Relaxed crystal structures

Lu(ClO4)3·3H2O (P-1), relaxed in r2SCAN+rVV10:
{"group": "P-1", "cell": {"a": 7.349, "b": 8.25, "c": 10.313, "alpha": 80, "beta": 79.74, "gamma": 64.01}, "sites": [["Lu", "2i", 0.2024, 0.4956, 0.2443], ["H", "2i", 0.0573, 0.7767, 0.0198], ["H", "2i", 0.132, 0.24, 0.8935], ["H", "2i", 0.1179, 0.6919, 0.4787], ["H", "2i", 0.2358, 0.7681, 0.3624], ["H", "2i", 0.3897, 0.79, 0.8035], ["H", "2i", 0.4242, 0.7672, 0.6517], ["Cl", "2i", 0.0468, 0.1452, 0.2589], ["Cl", "2i", 0.2771, 0.2742, 0.5724], ["Cl", "2i", 0.4948, 0.2778, 0.9462], ["O", "2i", 0.0141, 0.7214, 0.1033], ["O", "2i", 0.0285, 0.9069, 0.8389], ["O", "2i", 0.0934, 0.3001, 0.1946], ["O", "2i", 0.1082, 0.7974, 0.6305], ["O", "2i", 0.1482, 0.4038, 0.668], ["O", "2i", 0.1732, 0.3315, 0.4512], ["O", "2i", 0.1827, 0.6763, 0.3881], ["O", "2i", 0.2313, 0.0017, 0.3011], ["O", "2i", 0.2953, 0.0971, 0.6234], ["O", "2i", 0.3464, 0.4259, 0.0211], ["O", "2i", 0.3408, 0.8387, 0.9774], ["O", "2i", 0.3974, 0.179, 0.9094], ["O", "2i", 0.4253, 0.6408, 0.1737], ["O", "2i", 0.4685, 0.2863, 0.5417], ["O", "2i", 0.488, 0.7258, 0.7329]]}

Zn(IO3)2·2H2O (P-1), relaxed in r2SCAN+rVV10:
{"group": "P-1", "cell": {"a": 4.785, "b": 6.584, "c": 10.859, "alpha": 99.3, "beta": 90.8, "gamma": 93.54}, "sites": [["Zn", "1a", 0, 0, 0], ["Zn", "1b", 0, 0, 0.5], ["H", "2i", 0.2342, 0.3749, 0.0192], ["H", "2i", 0.3057, 0.3483, 0.5516], ["H", "2i", 0.4628, 0.2287, 0.0455], ["H", "2i", 0.4575, 0.2043, 0.4439], ["I", "2i", 0.0987, 0.7038, 0.7284], ["I", "2i", 0.3694, 0.7767, 0.2278], ["O", "2i", 0.1476, 0.5664, 0.142], ["O", "2i", 0.2011, 0.7889, 0.3771], ["O", "2i", 0.2047, 0.9876, 0.1689], ["O", "2i", 0.2357, 0.8002, 0.8859], ["O", "2i", 0.2571, 0.9038, 0.6453], ["O", "2i", 0.2737, 0.2396, 0.4773], ["O", "2i", 0.309, 0.2415, 0.9856], ["O", "2i", 0.357, 0.5183, 0.6825]]}

BaNpO4(OH)·H2O (P-1), relaxed in r2SCAN+rVV10:
{"group": "P-1", "cell": {"a": 6.722, "b": 6.95, "c": 7.403, "alpha": 89.56, "beta": 65.38, "gamma": 66.1}, "sites": [["Ba", "2i", 0.2123, 0.4577, 0.1662], ["Np", "1a", 0, 0, 0], ["Np", "1h", 0.5, 0.5, 0.5], ["O", "2i", 0.076, 0.2353, 0.9788], ["O", "2i", 0.2085, 0.4917, 0.5388], ["O", "2i", 0.255, 0.8385, 0.067], ["O", "2i", 0.2907, 0.8688, 0.6579], ["O", "2i", 0.3197, 0.0772, 0.3257], ["O", "2i", 0.4632, 0.4368, 0.7553], ["H", "2i", 0.2633, 0.9578, 0.5599], ["H", "2i", 0.3437, 0.9595, 0.2358], ["H", "2i", 0.479, 0.0558, 0.3124]]}

Zn(IO3)(OH) (Cc), relaxed in r2SCAN+rVV10:
{"group": "Cc", "cell": {"a": 5.522, "b": 11.22, "c": 6.261, "beta": 96.68}, "sites": [["Zn", "4a", 0, 0.0451, 0], ["H", "4a", 0.2034, 0.4357, 0.7538], ["I", "4a", 0.3843, 0.1809, 0.7186], ["O", "4a", 0.1516, 0.3429, 0.406], ["O", "4a", 0.1518, 0.1928, 0.9028], ["O", "4a", 0.3265, 0.0278, 0.6291], ["O", "4a", 0.3797, 0.4301, 0.7813]]}

RbH2I3O9 (P1), relaxed in r2SCAN+rVV10:
{"group": "P1", "cell": {"a": 7.387, "b": 7.481, "c": 8.104, "alpha": 78, "beta": 84.61, "gamma": 82.21}, "sites": [["Rb", "1a", 0, 0, 0], ["Rb", "1a", 0.2737, 0.6364, 0.2986], ["H", "1a", 0.1281, 0.8704, 0.639], ["H", "1a", 0.1635, 0.3099, 0.6807], ["H", "1a", 0.5601, 0.2382, 0.4791], ["H", "1a", 0.7169, 0.4015, 0.8129], ["I", "1a", 0.2965, 0.5164, 0.8149], ["I", "1a", 0.4929, 0.1346, 0.2316], ["I", "1a", 0.5393, 0.9504, 0.7942], ["I", "1a", 0.7462, 0.687, 0.49], ["I", "1a", 0.78, 0.5072, 0.0605], ["I", "1a", 0.9759, 0.1521, 0.4631], ["O", "1a", 0.0015, 0.5808, 0.0542], ["O", "1a", 0.0439, 0.3634, 0.496], ["O", "1a", 0.1066, 0.005, 0.6471], ["O", "1a", 0.1724, 0.6553, 0.6432], ["O", "1a", 0.2292, 0.2841, 0.7869], ["O", "1a", 0.271, 0.0605, 0.2397], ["O", "1a", 0.3761, 0.7908, 0.8986], ["O", "1a", 0.4416, 0.2489, 0.4256], ["O", "1a", 0.4542, 0.3568, 0.0901], ["O", "1a", 0.5209, 0.4787, 0.7102], ["O", "1a", 0.5431, 0.8532, 0.5043], ["O", "1a", 0.5982, 0.0182, 0.9849], ["O", "1a", 0.6729, 0.6173, 0.3048], ["O", "1a", 0.7445, 0.7873, 0.7868], ["O", "1a", 0.7543, 0.1688, 0.5782], ["O", "1a", 0.8209, 0.2833, 0.203], ["O", "1a", 0.8336, 0.3879, 0.8692], ["O", "1a", 0.906, 0.8429, 0.3801]]}

In(IO3)2(OH)·H2O (P-1), relaxed in r2SCAN+rVV10:
{"group": "P-1", "cell": {"a": 6.632, "b": 7.277, "c": 7.666, "alpha": 101.12, "beta": 92.4, "gamma": 105.11}, "sites": [["In", "1a", 0, 0, 0], ["In", "1b", 0, 0, 0.5], ["H", "2i", 0.0243, 0.2523, 0.2977], ["H", "2i", 0.1868, 0.5437, 0.4493], ["H", "2i", 0.2384, 0.517, 0.2554], ["I", "2i", 0.2812, 0.4415, 0.8358], ["I", "2i", 0.4831, 0.0229, 0.2629], ["O", "2i", 0.0431, 0.8911, 0.7302], ["O", "2i", 0.1215, 0.4906, 0.3284], ["O", "2i", 0.1207, 0.2952, 0.9725], ["O", "2i", 0.1949, 0.2877, 0.6155], ["O", "2i", 0.2917, 0.9362, 0.4164], ["O", "2i", 0.3028, 0.9594, 0.059], ["O", "2i", 0.4752, 0.6293, 0.1431], ["O", "2i", 0.4806, 0.7188, 0.6771]]}

NaH2As3O9 (P-1), relaxed in r2SCAN+rVV10:
{"group": "P-1", "cell": {"a": 7.175, "b": 7.518, "c": 7.784, "alpha": 110.16, "beta": 107.35, "gamma": 106.4}, "sites": [["Na", "2i", 0.1853, 0.1802, 0.4589], ["H", "2i", 0.1247, 0.8, 0.8821], ["H", "2i", 0.3765, 0.6351, 0.58], ["As", "2i", 0.135, 0.6552, 0.3374], ["As", "2i", 0.3088, 0.159, 0.0455], ["As", "2i", 0.347, 0.5665, 0.0253], ["O", "2i", 0.1027, 0.5585, 0.8552], ["O", "2i", 0.1063, 0.8614, 0.4587], ["O", "2i", 0.1001, 0.9185, 0.869], ["O", "2i", 0.1818, 0.3133, 0.0008], ["O", "2i", 0.2208, 0.5324, 0.472], ["O", "2i", 0.3203, 0.721, 0.2448], ["O", "2i", 0.3949, 0.1972, 0.281], ["O", "2i", 0.407, 0.4319, 0.8167], ["O", "2i", 0.4945, 0.8204, 0.0407]]}

Mg(ClO4)2·2H2O (C2/m), relaxed in r2SCAN+rVV10:
{"group": "C2/m", "cell": {"a": 13.952, "b": 5.232, "c": 5.235, "beta": 108.26}, "sites": [["Mg", "2a", 0, 0, 0], ["H", "8j", 0.1538, 0.1484, 0.8249], ["Cl", "4i", 0.3754, 0, 0.6743], ["O", "4i", 0.1207, 0, 0.8677], ["O", "4i", 0.3244, 0, 0.8735], ["O", "4i", 0.3063, 0, 0.4061], ["O", "8j", 0.0598, 0.2755, 0.2922]]}

Cs2SnO12H6 (P-3), relaxed in r2SCAN+rVV10:
{"group": "P-3", "cell": {"a": 7.492, "c": 5.057}, "sites": [["Cs", "2d", "1/3", "2/3", 0.1152], ["Sn", "1a", 0, 0, 0], ["O", "6g", 0.0707, 0.26, 0.7722], ["O", "6g", 0.0774, 0.7158, 0.6821], ["H", "6g", 0.0307, 0.7312, 0.502]]}
